Relaxed surfaces of TaC2Ti2As2 (P-3m1)

Miller indices refer to the conventional cell with roughly a = 3.2 Å, c = 11.1 Å. A slab's termination, or an adsorbate's site, needn't be the most stable one. Unless it was free, the lattice is the bulk crystal's, which may come from another functional.

A (0001) slab with H added as an adsorbate (8 As, 8 C, 1 H, 4 Ta and 8 Ti atoms), relaxed in r2SCAN with the first 16 atoms held:
29
Lattice="6.4533 0 0 -3.2266 5.5887 0 0 0 23.1825" pbc="T T F"
As 0 0 5.951
As 3.227 0 5.951
As -1.613 2.794 5.951
As 1.613 2.794 5.951
Ti 0 1.863 7.961
Ti 3.227 1.863 7.961
Ti -1.613 4.657 7.961
Ti 1.613 4.657 7.961
C 1.613 0.931 9.05
C 4.84 0.931 9.05
C 0 3.726 9.05
C 3.227 3.726 9.05
Ta 0 0 10.341
Ta 3.227 0 10.341
Ta -1.613 2.794 10.341
Ta 1.613 2.794 10.341
C 3.227 1.84 11.625
C 0 1.863 11.646
C -1.593 4.669 11.624
C 1.594 4.669 11.625
Ti 3.226 3.726 12.635
Ti 1.597 0.941 12.735
Ti 4.857 0.941 12.735
Ti 0 3.707 12.735
As 3.228 0.001 14.53
As 1.83 2.919 14.717
As 4.618 2.929 14.719
As 3.233 5.329 14.719
H -0.002 5.588 16.022

A (0001) slab with H added as an adsorbate (8 As, 8 C, 1 H, 4 Ta and 8 Ti atoms), relaxed in r2SCAN with the first 16 atoms held:
29
Lattice="6.4533 0 0 -3.2266 5.5887 0 0 0 23.1825" pbc="T T F"
As 0 0 5.951
As 3.227 0 5.951
As -1.613 2.794 5.951
As 1.613 2.794 5.951
Ti 0 1.863 7.961
Ti 3.227 1.863 7.961
Ti -1.613 4.657 7.961
Ti 1.613 4.657 7.961
C 1.613 0.931 9.05
C 4.84 0.931 9.05
C 0 3.726 9.05
C 3.227 3.726 9.05
Ta 0 0 10.341
Ta 3.227 0 10.341
Ta -1.613 2.794 10.341
Ta 1.613 2.794 10.341
C 0.012 1.856 11.63
C 3.214 1.856 11.63
C -1.613 4.671 11.63
C 1.613 4.657 11.62
Ti 4.84 0.936 12.703
Ti -0.004 3.723 12.703
Ti 3.231 3.723 12.703
Ti 1.613 0.931 12.761
H 1.613 0.931 14.648
As -1.613 2.794 14.677
As 1.613 3.037 14.753
As 0.21 5.468 14.753
As 3.017 5.468 14.753

A (0001) slab (8 As, 8 C, 4 Ta and 8 Ti atoms), relaxed in r2SCAN with the first 16 atoms held:
28
Lattice="6.4533 0 0 -3.2266 5.5887 0 0 0 23.1825" pbc="T T F"
As 0 0 5.951
As 3.227 0 5.951
As -1.613 2.794 5.951
As 1.613 2.794 5.951
Ti 0 1.863 7.961
Ti 3.227 1.863 7.961
Ti -1.613 4.657 7.961
Ti 1.613 4.657 7.961
C 1.613 0.931 9.05
C 4.84 0.931 9.05
C 0 3.726 9.05
C 3.227 3.726 9.05
Ta 0 0 10.341
Ta 3.227 0 10.341
Ta -1.613 2.794 10.341
Ta 1.613 2.794 10.341
C 3.227 1.845 11.618
C -1.598 4.666 11.617
C 1.598 4.667 11.618
C 0 1.863 11.65
Ti 3.226 3.726 12.639
Ti 1.62 0.928 12.73
Ti 4.833 0.927 12.732
Ti 0 3.733 12.73
As 1.838 2.924 14.748
As -0.002 5.588 14.674
As 4.61 2.939 14.754
As 3.237 5.317 14.754
